Relaxed surfaces of Mg2Ti7O15 (P21/m)

Miller indices refer to the conventional cell with roughly a = 5.2 Å, b = 10.0 Å, c = 10.6 Å, beta = 96.1°. A slab's termination, or an adsorbate's site, needn't be the most stable one. Unless it was free, the lattice is the bulk crystal's, which may come from another functional.

A (001) slab with N added as an adsorbate (4 Mg, 1 N, 30 O and 14 Ti atoms, net moment 2.8 μB), relaxed in RPBE with the first 32 atoms held:
49
Lattice="5.2947 0 0 0 10.2099 0 0 0 24.0428" pbc="T T F"
O 0.071 5.664 6.182
O 0.071 9.651 6.182
O 4.653 2.552 6.474
Mg 4.407 7.657 6.616
Ti 4.036 0.684 6.865
Ti 4.036 4.421 6.865
O 2.984 6.217 6.865
O 2.984 9.098 6.865
O 2.174 1.207 7.348
O 2.174 3.898 7.348
Ti 1.383 5.776 7.586
Ti 1.383 9.539 7.586
Ti 0.865 2.552 7.881
O 0.642 7.657 7.949
O 5.04 0.765 8.421
O 5.04 4.34 8.421
O 1.674 5.751 9.602
O 1.674 9.564 9.602
O 0.893 2.552 9.947
Mg 0.59 7.657 10.028
Ti 0.066 0.661 10.408
Ti 0.066 4.444 10.408
O 4.498 6.25 10.53
O 4.498 9.065 10.53
O 3.71 1.145 11.013
O 3.71 3.96 11.013
Ti 2.848 5.766 11.135
Ti 2.848 9.549 11.135
Mg 2.324 2.552 11.515
O 2.021 7.657 11.596
O 1.24 0.646 11.941
O 1.24 4.459 11.941
O 3.191 9.5 13.092
O 3.108 5.802 13.174
O 2.317 2.529 13.581
Ti 2.043 7.617 13.654
Ti 1.571 0.692 13.973
Ti 1.647 4.438 14.041
O 0.758 9.032 14.134
O 0.749 6.385 14.228
O 5.161 4.034 14.564
Ti 4.206 9.521 14.625
O 5.282 1.117 14.722
Ti 4.238 5.753 14.78
Mg 3.854 2.52 14.92
O 3.568 7.729 14.982
O 2.883 0.543 15.348
N 2.66 4.567 15.584
O 3.51 5.187 16.459

A (001) slab with N added as an adsorbate (4 Mg, 1 N, 30 O and 14 Ti atoms, net moment 2.8 μB), relaxed in RPBE with the first 32 atoms held:
49
Lattice="5.2947 0 0 0 10.2099 0 0 0 24.0428" pbc="T T F"
O 0.071 5.664 6.182
O 0.071 9.651 6.182
O 4.653 2.552 6.474
Mg 4.407 7.657 6.616
Ti 4.036 0.684 6.865
Ti 4.036 4.421 6.865
O 2.984 6.217 6.865
O 2.984 9.098 6.865
O 2.174 1.207 7.348
O 2.174 3.898 7.348
Ti 1.383 5.776 7.586
Ti 1.383 9.539 7.586
Ti 0.865 2.552 7.881
O 0.642 7.657 7.949
O 5.04 0.765 8.421
O 5.04 4.34 8.421
O 1.674 5.751 9.602
O 1.674 9.564 9.602
O 0.893 2.552 9.947
Mg 0.59 7.657 10.028
Ti 0.066 0.661 10.408
Ti 0.066 4.444 10.408
O 4.498 6.25 10.53
O 4.498 9.065 10.53
O 3.71 1.145 11.013
O 3.71 3.96 11.013
Ti 2.848 5.766 11.135
Ti 2.848 9.549 11.135
Mg 2.324 2.552 11.515
O 2.021 7.657 11.596
O 1.24 0.646 11.941
O 1.24 4.459 11.941
O 3.155 5.931 13.143
O 3.155 9.383 13.143
O 2.212 2.552 13.594
Ti 2.032 7.657 13.636
Ti 1.489 0.661 13.979
Ti 1.489 4.444 13.979
O 0.649 6.29 14.055
O 0.649 9.025 14.055
O 5.175 1.081 14.728
O 5.175 4.024 14.728
Ti 4.176 5.857 14.732
Ti 4.176 9.458 14.732
Mg 3.754 2.552 14.937
N 3.035 7.657 15.247
O 2.784 0.553 15.339
O 2.784 4.552 15.339
O 4.283 7.657 15.882

A (001) slab (4 Mg, 30 O and 14 Ti atoms, net moment 3.7 μB), relaxed in RPBE with the first 32 atoms held:
48
Lattice="5.2947 0 0 0 10.2099 0 0 0 24.0428" pbc="T T F"
O 0.071 5.664 6.182
O 0.071 9.651 6.182
O 4.653 2.552 6.474
Mg 4.407 7.657 6.616
Ti 4.036 0.684 6.865
Ti 4.036 4.421 6.865
O 2.984 6.217 6.865
O 2.984 9.098 6.865
O 2.174 1.207 7.348
O 2.174 3.898 7.348
Ti 1.383 5.776 7.586
Ti 1.383 9.539 7.586
Ti 0.865 2.552 7.881
O 0.642 7.657 7.949
O 5.04 0.765 8.421
O 5.04 4.34 8.421
O 1.674 5.751 9.602
O 1.674 9.564 9.602
O 0.893 2.552 9.947
Mg 0.59 7.657 10.028
Ti 0.066 0.661 10.408
Ti 0.066 4.444 10.408
O 4.498 6.25 10.53
O 4.498 9.065 10.53
O 3.71 1.145 11.013
O 3.71 3.96 11.013
Ti 2.848 5.766 11.135
Ti 2.848 9.549 11.135
Mg 2.324 2.552 11.515
O 2.021 7.657 11.596
O 1.24 0.646 11.941
O 1.24 4.459 11.941
O 3.172 5.871 13.121
O 3.172 9.445 13.122
O 2.273 2.552 13.594
Ti 2.051 7.657 13.662
Ti 1.534 0.671 13.957
Ti 1.533 4.436 13.956
O 0.743 6.313 14.195
O 0.743 9.003 14.194
O 5.227 1.112 14.68
O 5.227 3.994 14.679
Ti 4.175 5.789 14.678
Ti 4.176 9.526 14.677
Mg 3.804 2.554 14.927
O 3.558 7.659 15.071
O 2.845 0.559 15.361
O 2.845 4.545 15.36

A (13-1) slab (16 Mg, 120 O and 56 Ti atoms, net moment 15.9 μB), relaxed in r2SCAN with the first 84 atoms held:
192
Lattice="11.2868 0 0 5.6334 17.6818 0 0 0 25.4246" pbc="T T F"
O 3.763 7.009 10.648
O 7.517 7.024 10.639
O 11.277 6.962 10.672
O 13.155 16.986 10.836
O 5.642 16.99 10.853
O 9.386 16.962 10.851
Mg 3.751 5.037 10.952
Mg 7.517 5.045 10.957
Ti 11.276 5.04 10.954
O 3.764 10.898 11.142
O 7.508 10.886 11.116
O 11.277 10.881 11.144
Ti 7.496 17.432 11.123
Ti 11.288 17.419 11.103
Ti 3.771 8.73 11.219
Ti 11.266 8.754 11.223
Ti 15.043 17.379 11.155
Ti 7.511 8.72 11.28
Ti 13.165 11.32 11.396
Ti 5.633 2.661 11.52
O 5.625 9.142 11.534
O 9.399 9.159 11.532
Ti 5.618 11.309 11.456
Ti 9.41 11.286 11.452
Ti 1.893 2.608 11.552
Ti 9.388 2.62 11.572
O 13.168 9.153 11.559
Mg 5.638 15.003 11.724
Ti 9.4 14.999 11.721
Mg 13.159 14.995 11.718
O 3.747 3.05 11.823
O 7.521 3.054 11.84
O 11.29 3.078 11.824
O 5.626 13.031 12.027
O 13.159 13.016 12.036
O 9.398 13.077 12.003
O 7.564 15.647 12.165
O 11.233 15.667 12.179
O 15.037 15.667 12.179
O 1.87 0.903 12.524
O 9.403 0.905 12.506
O 5.643 0.896 12.576
O 11.277 5.469 12.849
O 3.763 5.463 12.901
O 7.517 5.461 12.918
O 7.517 8.381 13.246
O 11.32 8.381 13.246
O 3.703 8.401 13.259
O 5.641 11.017 13.397
O 9.395 11.032 13.389
O 13.155 10.97 13.422
O 1.887 3.316 13.602
O 5.63 3.288 13.601
O 9.399 3.312 13.585
Mg 5.629 9.045 13.701
Ti 13.154 9.048 13.704
Mg 9.395 9.053 13.707
Ti 7.532 3.745 13.853
Ti 11.287 3.705 13.904
Ti 3.74 3.758 13.873
O 5.642 14.906 13.891
O 9.386 14.894 13.865
O 13.155 14.889 13.893
Ti 5.649 12.738 13.968
Ti 9.388 12.728 14.029
Ti 13.143 12.761 13.973
Ti 15.043 15.328 14.145
Ti 7.496 15.317 14.206
Ti 11.288 15.294 14.201
Ti 3.771 6.616 14.301
Ti 11.266 6.628 14.321
Ti 7.511 6.669 14.27
O 7.502 13.15 14.283
O 11.277 13.167 14.281
O 15.045 13.161 14.309
Mg 1.882 1.329 14.473
Ti 5.644 1.325 14.47
Mg 9.403 1.321 14.467
O 5.625 7.058 14.572
O 9.399 7.062 14.589
O 13.168 7.086 14.573
O 7.504 17.039 14.777
O 15.037 17.024 14.785
O 11.276 17.085 14.752
O 5.662 15.086 7.399
O 9.373 15.092 7.433
O 13.155 15.082 7.419
O 9.395 2.956 7.841
O 1.88 3.164 7.769
O 5.646 3.172 7.788
O 3.766 0.416 7.895
O 7.654 0.472 7.933
O 11.15 0.473 7.924
O 7.521 12.8 8.098
O 11.251 12.93 8.121
O 15.065 12.919 8.105
Mg 1.867 1.205 8.181
Mg 5.657 1.215 8.192
O 5.621 6.829 8.239
Ti 9.404 1.144 8.271
O 9.433 6.781 8.271
O 13.145 6.815 8.268
Ti 5.607 13.509 8.37
Ti 9.426 13.531 8.373
Ti 13.163 13.491 8.413
Ti 9.391 4.642 8.574
Ti 1.879 4.663 8.577
Ti 5.645 4.673 8.596
O 7.527 5.122 8.71
O 11.279 5.077 8.737
Ti 7.506 7.231 8.705
Ti 5.642 16.339 8.722
Ti 13.155 16.335 8.724
Ti 9.389 16.468 8.675
O 3.751 5.137 8.767
Ti 3.748 7.226 8.773
Ti 11.281 7.238 8.796
O 7.523 9.222 8.963
O 11.283 9.059 9.141
Mg 3.751 11.077 9.079
Mg 11.281 11.082 9.079
O 7.486 16.711 9.075
O 11.295 16.697 9.095
O 15.044 16.692 9.112
O 3.744 9.02 9.155
Ti 7.521 11.053 9.15
O 5.679 11.586 9.409
O 9.352 11.59 9.421
O 13.162 11.638 9.438
O 5.619 14.565 9.779
O 13.173 14.568 9.796
O 9.392 14.532 9.858
O 1.879 1.476 10.146
O 9.413 1.468 10.076
O 5.639 1.466 10.166
O 1.847 4.397 10.508
O 5.642 4.384 10.494
O 9.42 4.408 10.48
O 3.786 1.969 14.917
O 7.5 1.958 14.945
O 11.279 1.982 14.93
O 3.754 4.89 15.278
O 7.507 4.898 15.348
O 11.281 4.9 15.259
O 5.648 9.483 15.646
O 9.381 9.479 15.628
O 13.161 9.516 15.567
O 9.391 12.409 15.987
O 5.588 12.462 16.016
O 13.202 12.458 16.003
O 3.78 7.337 16.349
O 7.509 7.355 16.313
O 11.258 7.351 16.329
Mg 7.516 12.97 16.346
Mg 11.272 12.966 16.346
Ti 15.033 12.994 16.274
O 7.523 15.028 16.269
O 11.27 14.989 16.284
O 15.03 14.826 16.462
Ti 11.273 16.809 16.628
O 1.882 1.229 16.657
O 9.393 1.244 16.715
O 5.641 1.288 16.688
Ti 13.165 7.579 16.749
Ti 5.625 7.709 16.703
Ti 9.399 7.713 16.701
Ti 7.518 16.821 16.652
Ti 15.048 16.816 16.72
Ti 3.754 1.703 16.847
Ti 11.276 1.693 16.829
Ti 7.529 1.723 16.851
Ti 9.391 10.556 17.011
Ti 5.66 10.539 17.055
Ti 13.128 10.516 17.051
Mg 3.766 5.16 17.244
Ti 7.516 5.222 17.154
Mg 11.263 5.151 17.232
O 5.646 17.219 17.186
O 9.409 17.233 17.157
O 13.121 17.267 17.154
O 7.488 11.129 17.319
O 11.302 11.118 17.304
O 3.746 11.248 17.326
O 5.77 5.893 17.501
O 9.266 5.893 17.491
O 13.154 5.95 17.529
O 11.274 3.194 17.636
O 7.526 3.41 17.584
O 3.754 3.202 17.656
O 5.605 8.961 18.026
O 9.398 8.966 18.006
O 13.181 8.956 17.992

A (001) slab (4 Mg, 30 O and 14 Ti atoms), relaxed in r2SCAN:
48
Lattice="5.2104 0 0 0 10.0022 0 0 0 23.9093" pbc="T T F"
O 0.088 5.558 7.43
O 0.088 9.445 7.43
O 4.535 2.501 7.696
Mg 4.365 7.502 7.853
Ti 3.973 0.671 8.084
Ti 3.973 4.33 8.084
O 2.952 6.112 8.116
O 2.952 8.891 8.116
O 2.149 1.174 8.582
O 2.149 3.827 8.582
Ti 1.376 5.658 8.828
Ti 1.376 9.346 8.828
Ti 0.819 2.501 9.124
O 0.642 7.502 9.193
O 4.961 0.729 9.643
O 4.961 4.272 9.643
O 1.663 5.604 10.797
O 1.663 9.399 10.797
O 0.893 2.501 11.199
Mg 0.603 7.502 11.223
Ti 0.096 0.664 11.573
Ti 0.096 4.337 11.573
O 4.464 6.136 11.74
O 4.464 8.867 11.74
O 3.672 1.135 12.169
O 3.672 3.866 12.169
Ti 2.829 5.665 12.337
Ti 2.829 9.339 12.337
Mg 2.321 2.501 12.686
O 2.032 7.502 12.711
O 1.262 0.603 13.112
O 1.262 4.398 13.112
O 3.175 5.73 14.266
O 3.175 9.273 14.266
O 2.283 2.501 14.717
Ti 2.106 7.502 14.785
Ti 1.549 0.656 15.081
Ti 1.549 4.345 15.081
O 0.775 6.175 15.327
O 0.775 8.828 15.327
O 5.183 1.111 15.793
O 5.183 3.89 15.793
Ti 4.163 5.672 15.825
Ti 4.163 9.331 15.825
Mg 3.771 2.501 16.057
O 3.6 7.502 16.213
O 2.836 0.557 16.48
O 2.836 4.444 16.48

A (120) slab (12 Mg, 90 O and 42 Ti atoms, net moment 12 μB), relaxed in r2SCAN:
144
Lattice="10.5902 0 0 -1.1245 14.4005 0 0 0 26.5723" pbc="T T F"
O 5.69 13.677 7.47
O 3.002 3.799 7.725
Mg 3.938 2.19 8.191
O 0.531 5.464 8.213
O 5.918 2.235 8.255
O 1.663 8.003 8.334
Ti 6.498 12.341 8.467
O 8.345 12.419 8.45
O 4.3 0.174 8.609
Ti -0.033 7.258 8.578
O 10.334 0.737 8.674
Ti 2.269 5.052 8.65
Ti 6.117 0.312 8.838
O 6.514 10.517 8.905
O 6.368 5.097 8.999
O 9.292 8.633 9.024
Mg 8.592 10.469 9.16
Ti 6.998 3.367 9.286
O 8.853 3.373 9.385
O 3.566 6.251 9.363
Ti -1.011 13.499 9.457
Ti 2.853 8.301 9.674
O 4.754 8.456 9.675
O 0.88 13.45 9.689
Ti 5.483 6.487 9.813
O 7.558 1.242 9.873
O 2.952 1.948 9.863
O 5.721 13.089 9.854
Ti 9.45 1.562 10.034
Mg -0.31 4.551 10.214
O 9.746 6.473 10.203
O 2.139 10.03 10.237
O -0.617 11.483 10.226
Ti 3.449 0.177 10.432
O 1.783 4.493 10.394
O 6.956 7.548 10.579
Ti 6.073 9.575 10.584
Ti 1.307 11.673 10.604
Ti 8.834 7.901 10.816
O 5.31 0.488 10.89
O 8.755 14.164 10.873
O 0.253 2.476 10.965
O 6.346 3.258 10.995
O 7.979 9.882 11.052
Ti 2.131 2.709 11.3
O 2.348 7.581 11.32
O 5.193 10.93 11.413
O 2.658 12.826 11.443
Mg 3.028 5.724 11.492
O 5.13 5.888 11.622
Mg 4.734 12.897 11.573
Ti 6.77 1.347 11.818
O -0.318 8.865 11.762
Ti 9.409 10.776 12.017
O 2.537 0.914 12.052
O 8.658 1.73 12.11
O 3.598 3.716 12.136
Ti 1.58 9.148 12.062
O 9.7 4.478 12.185
O 0.743 11.189 12.431
Ti 5.48 3.985 12.522
O 5.717 8.785 12.504
Ti 6.425 7.027 12.682
O 8.399 7.116 12.73
O 6.004 14.058 12.667
O 8.672 12.262 12.752
Mg 8.043 14.145 12.753
Ti 10.041 2.704 12.967
O 2.992 10.075 13.031
O 5.94 2.251 13.195
O 1.386 2.916 13.273
O 6.955 5.043 13.3
Ti 4.919 10.3 13.261
Ti 2.298 12.059 13.311
O 2.401 5.708 13.378
O 4.225 12.285 13.541
Ti 8.89 5.255 13.606
O -0.058 0.843 13.842
Mg 9.764 8.214 13.82
O 9.135 10.097 13.82
Ti 1.917 0.932 13.89
O 1.213 8.302 13.905
Ti 2.861 3.974 14.05
O 6.474 11.171 14.142
O 1.5 13.575 14.068
O 9.232 3.482 14.387
O 4.743 4.243 14.436
O -0.317 6.229 14.462
O 5.804 7.046 14.52
Ti 5.637 13.211 14.51
Ti 8.398 11.583 14.555
Ti 1.571 6.612 14.754
O 7.535 13.495 14.81
O 3.212 2.071 14.95
Mg 2.482 9.462 15
Mg 5.314 2.235 15.081
O 4.559 9.534 15.13
O 2.023 11.43 15.159
O 5.994 0.378 15.252
Ti 6.21 5.25 15.272
O -0.763 12.477 15.521
O 1.995 4.702 15.578
O 8.088 5.483 15.607
O 3.031 7.471 15.682
O 9.052 8.195 15.699
Ti 10.097 0.058 15.756
O 1.386 0.412 15.994
Ti 5.91 10.687 15.968
Ti 1.144 12.785 15.988
Ti 4.892 7.782 16.141
O 6.559 3.466 16.179
O 7.834 10.876 16.347
O 5.078 12.33 16.335
O 9.185 1.486 16.37
Mg 8.651 3.409 16.358
Ti 9.482 6.397 16.538
O 5.389 6.011 16.709
O 0.784 6.717 16.7
O 1.496 9.27 16.718
Ti 2.858 1.472 16.759
O 6.337 8.909 16.883
O 2.462 13.904 16.897
Ti 4.364 14.059 16.899
Ti 8.227 8.861 17.115
O 4.775 1.708 17.21
O 10.079 4.586 17.187
Ti 1.343 4.592 17.287
Mg 9.215 11.891 17.412
O 8.515 13.726 17.548
O 1.973 2.862 17.573
Ti 2.224 7.648 17.734
O 0.702 11.843 17.667
Ti 6.073 2.907 17.922
O 8.597 7.222 17.898
Ti 8.374 0.701 17.995
O 4.041 7.785 17.963
O 9.462 9.94 18.122
Ti 0.718 10.019 18.105
O 5.554 14.356 18.238
O 2.424 5.724 18.318
O 7.81 2.495 18.36
Mg 4.403 5.769 18.381
O 5.34 4.16 18.848
O 1.527 8.683 19.102

A (12-1) slab (12 Mg, 90 O and 42 Ti atoms, net moment 11.9 μB), relaxed in r2SCAN:
144
Lattice="11.2868 0 0 3.7556 13.9475 0 0 0 25.2497" pbc="T T F"
O 3.753 9.747 7.137
O 7.521 9.791 7.149
O 11.295 9.777 7.173
Ti 13.15 9.911 7.679
Ti 5.612 9.959 7.657
Ti 9.376 9.961 7.657
O 3.779 3.649 8.046
O 11.293 3.649 8.063
O 7.48 3.653 8.057
O 5.635 1.336 8.345
O 1.88 1.429 8.292
O 9.393 1.45 8.314
O 5.607 11.512 8.475
O 13.178 11.521 8.515
O 9.402 11.663 8.466
Ti 3.713 1.915 8.708
Ti 7.561 1.946 8.723
Ti 11.288 1.898 8.737
Mg 5.615 13.442 8.921
Mg 13.163 13.458 8.923
O 3.62 6.509 9.146
O 7.513 6.47 9.093
Ti 9.395 13.42 9.08
O 11.419 6.504 9.157
O 13.161 8.889 9.3
O 9.407 9.03 9.303
O 5.62 9.087 9.275
O 3.751 13.874 9.394
O 7.513 13.864 9.371
O 11.263 13.887 9.38
Ti 7.495 4.716 9.548
Ti 3.76 4.579 9.593
Ti 11.291 4.576 9.597
Mg 5.611 7.073 9.557
Mg 9.419 7.056 9.566
Ti 13.163 7.006 9.678
O 5.603 4.905 9.992
O 9.42 4.897 10.005
O 1.881 4.894 10.06
O 3.703 2.683 10.301
O 11.304 2.68 10.321
Ti 13.131 10.659 10.329
O 7.547 2.665 10.359
Ti 5.643 10.643 10.441
Ti 9.378 10.617 10.358
O 3.706 10.935 10.837
O 7.544 10.975 10.765
O 11.274 11.007 10.754
O 5.618 12.688 10.881
O 13.159 12.757 10.899
O 9.396 12.823 10.965
Ti 3.733 13.097 11.217
Ti 7.484 13.1 11.274
Ti 11.313 13.107 11.275
O 5.608 7.092 11.517
O 9.413 7.066 11.536
O 13.181 7.126 11.475
O 3.76 4.808 11.815
O 7.504 4.817 11.752
O 11.28 4.823 11.792
Ti 5.613 5.213 12.124
Ti 9.413 5.151 12.055
O 3.76 0.745 12.164
O 11.263 0.706 12.164
O 7.539 0.818 12.17
Ti 1.872 5.086 12.213
Mg 3.746 2.735 12.328
Mg 11.276 2.713 12.345
Ti 7.558 2.771 12.317
O 9.408 9.845 12.298
O 13.189 9.846 12.338
O 5.565 9.886 12.328
O 5.701 3.265 12.922
O 9.365 3.305 12.911
Ti 3.709 10.381 12.932
Mg 7.521 10.416 12.922
Mg 11.278 10.438 12.905
O 1.859 3.306 12.952
Ti 9.395 8.066 13.037
Ti 5.654 7.939 13.126
O 3.728 12.333 13.08
O 7.507 12.406 13.085
O 11.29 12.445 13.085
Ti 13.14 8 13.194
O 7.507 8.343 13.435
O 3.763 8.334 13.498
O 11.274 8.328 13.457
O 1.853 6.085 13.713
O 5.659 6.06 13.733
O 9.373 6.026 13.775
Ti 11.24 0.044 13.975
Ti 3.782 0.052 13.976
Ti 7.534 0.054 14.032
O 1.871 0.328 14.285
O 9.395 0.394 14.351
O 5.649 0.463 14.369
O 7.56 2.216 14.413
O 11.28 2.144 14.495
O 3.723 2.176 14.485
Ti 5.624 2.509 14.809
Ti 1.889 2.534 14.892
Ti 9.423 2.492 14.92
O 3.72 10.487 14.891
O 7.564 10.469 14.949
O 11.25 10.471 14.928
O 9.386 8.257 15.189
O 13.133 8.254 15.245
O 5.664 8.246 15.257
Ti 9.39 6.145 15.572
Mg 1.848 6.095 15.683
Mg 5.656 6.078 15.693
Ti 3.772 8.435 15.701
Ti 7.507 8.572 15.657
Ti 11.263 8.576 15.653
O 1.859 4.121 15.947
O 9.393 4.262 15.949
O 3.76 13.212 15.87
O 7.509 13.235 15.879
O 11.271 13.224 15.856
O 5.647 4.065 15.975
O 7.647 6.643 16.104
O 11.135 6.647 16.092
O 3.754 6.681 16.156
Ti 5.627 13.679 16.169
Mg 13.146 13.641 16.327
Mg 9.407 13.657 16.328
Ti 3.706 11.205 16.527
Ti 7.554 11.236 16.541
Ti 11.266 11.253 16.513
O 9.375 1.63 16.735
O 1.865 1.488 16.784
O 5.66 1.639 16.775
O 13.161 11.701 16.936
O 5.632 11.815 16.905
O 9.387 11.722 16.958
O 3.787 9.498 17.193
O 7.488 9.502 17.204
O 11.261 9.502 17.186
Ti 1.891 3.19 17.593
Ti 5.655 3.192 17.593
Ti 9.404 3.24 17.571
O 3.746 3.36 18.101
O 7.514 3.405 18.113
O 11.259 3.374 18.077

A (11-1) slab (12 Mg, 90 O and 42 Ti atoms, net moment 8 μB), relaxed in r2SCAN:
144
Lattice="11.2868 0 0 1.8778 11.1205 0 0 0 28.0095" pbc="T T F"
O 5.638 3.745 7.412
O 1.858 3.386 7.466
O 9.413 3.393 7.484
O 5.647 7.247 8.147
Mg 1.877 5.281 8.163
Mg 9.404 5.282 8.176
O 1.891 7.327 8.212
O 9.376 7.316 8.227
Ti 5.632 5.231 8.33
Ti 3.729 7.68 8.736
O 3.783 9.539 8.662
O 7.495 9.501 8.697
O 11.269 9.515 8.68
O 3.782 5.549 8.781
O 7.488 5.538 8.799
O 11.288 5.553 8.79
Ti 11.288 7.632 8.775
Ti 7.552 7.654 8.764
Ti 1.883 2.501 8.916
Ti 9.395 2.52 8.944
Ti 5.63 2.403 8.968
O 3.748 2.35 9.347
O 11.29 2.342 9.401
O 7.516 2.369 9.364
O 1.881 4.151 9.971
O 5.626 4.202 9.978
O 9.414 4.18 9.991
O 5.643 0.791 10.394
Ti 7.549 4.23 10.445
Ti 11.288 4.325 10.381
Ti 3.765 9.939 10.432
Ti 11.273 9.931 10.429
Ti 7.507 9.995 10.445
O 1.815 0.825 10.466
O 9.456 0.826 10.461
Ti 3.73 4.277 10.467
O 3.745 7.909 10.491
O 11.288 7.901 10.521
O 7.528 7.853 10.56
O 5.633 10.13 10.94
O 1.873 10.157 10.949
O 9.398 10.117 10.96
Ti 11.28 1.144 11.181
Mg 3.759 1.167 11.164
Mg 7.518 1.16 11.171
O 3.728 5.488 11.785
O 7.52 5.521 11.792
O 11.294 5.463 11.767
O 3.765 3.033 11.938
O 11.277 2.978 11.91
O 7.532 3.033 11.956
Mg 3.754 7.37 12.42
Mg 11.282 7.356 12.437
Ti 7.527 7.342 12.457
O 3.761 9.5 12.608
O 7.507 9.468 12.605
O 11.279 9.498 12.624
O 3.775 0.583 13.111
O 7.504 0.568 13.123
O 11.279 0.605 13.06
O 5.677 7.677 13.126
Ti 1.873 9.705 13.095
Ti 5.614 9.765 13.083
Ti 9.419 9.756 13.059
O 1.875 7.686 13.153
O 9.363 7.698 13.169
Ti 3.771 4.242 13.309
Ti 7.512 4.202 13.347
Ti 11.264 4.25 13.299
O 5.635 4.456 13.732
O 9.4 4.467 13.745
O 1.87 4.426 13.755
O 3.754 6.165 14.278
O 7.519 6.195 14.254
O 11.276 6.154 14.264
Ti 1.877 6.419 14.662
Ti 5.618 6.379 14.7
Ti 9.411 6.371 14.711
O 11.313 2.923 14.84
Ti 3.775 0.856 14.926
Ti 7.516 0.916 14.914
O 3.712 2.944 14.883
O 7.514 2.935 14.857
O 5.614 10.038 14.899
O 9.397 10.016 14.949
O 1.885 10.053 14.887
Ti 11.257 0.865 14.95
O 5.628 1.121 15.402
O 9.397 1.123 15.385
O 1.882 1.154 15.404
Ti 1.862 3.279 15.553
Mg 5.635 3.251 15.589
Mg 9.394 3.265 15.572
O 1.856 7.588 16.054
O 5.624 7.588 16.071
O 9.398 7.643 16.099
O 1.869 5.101 16.218
O 5.661 5.133 16.224
O 9.382 5.158 16.242
Mg 1.871 9.461 16.838
Mg 5.63 9.455 16.846
Ti 9.396 9.477 16.829
O 11.278 0.504 17.049
O 3.756 0.491 17.07
O 7.516 0.464 17.06
O 1.861 2.768 17.45
O 5.644 2.712 17.519
O 9.388 2.721 17.489
Ti 5.659 6.344 17.542
O 7.574 9.796 17.544
O 11.219 9.795 17.548
Ti 1.882 0.626 17.565
Ti 5.624 0.683 17.577
Ti 9.403 0.69 17.58
Ti 9.388 6.296 17.629
Ti 1.84 6.391 17.565
O 3.746 9.83 17.616
O 3.763 6.419 18.031
O 11.261 6.441 18.018
O 7.508 6.471 18.039
O 1.873 8.252 18.646
O 9.386 8.279 18.609
O 5.641 8.272 18.663
Ti 3.759 8.218 19.041
Ti 7.506 8.12 19.093
Ti 11.281 8.101 19.066
Ti 1.837 2.967 19.245
Ti 9.388 2.989 19.235
O 1.901 5.083 19.211
O 5.607 5.073 19.229
O 9.388 5.068 19.22
O 1.894 1.12 19.313
O 5.606 1.083 19.348
O 9.407 1.106 19.329
Ti 5.66 2.941 19.273
Ti 3.757 5.39 19.68
O 7.498 3.294 19.798
O 11.3 3.305 19.783
Mg 7.512 5.34 19.846
Mg 11.272 5.339 19.833
O 3.742 3.374 19.862
O 7.531 7.235 20.544
O 11.263 7.228 20.525
O 3.751 6.876 20.598
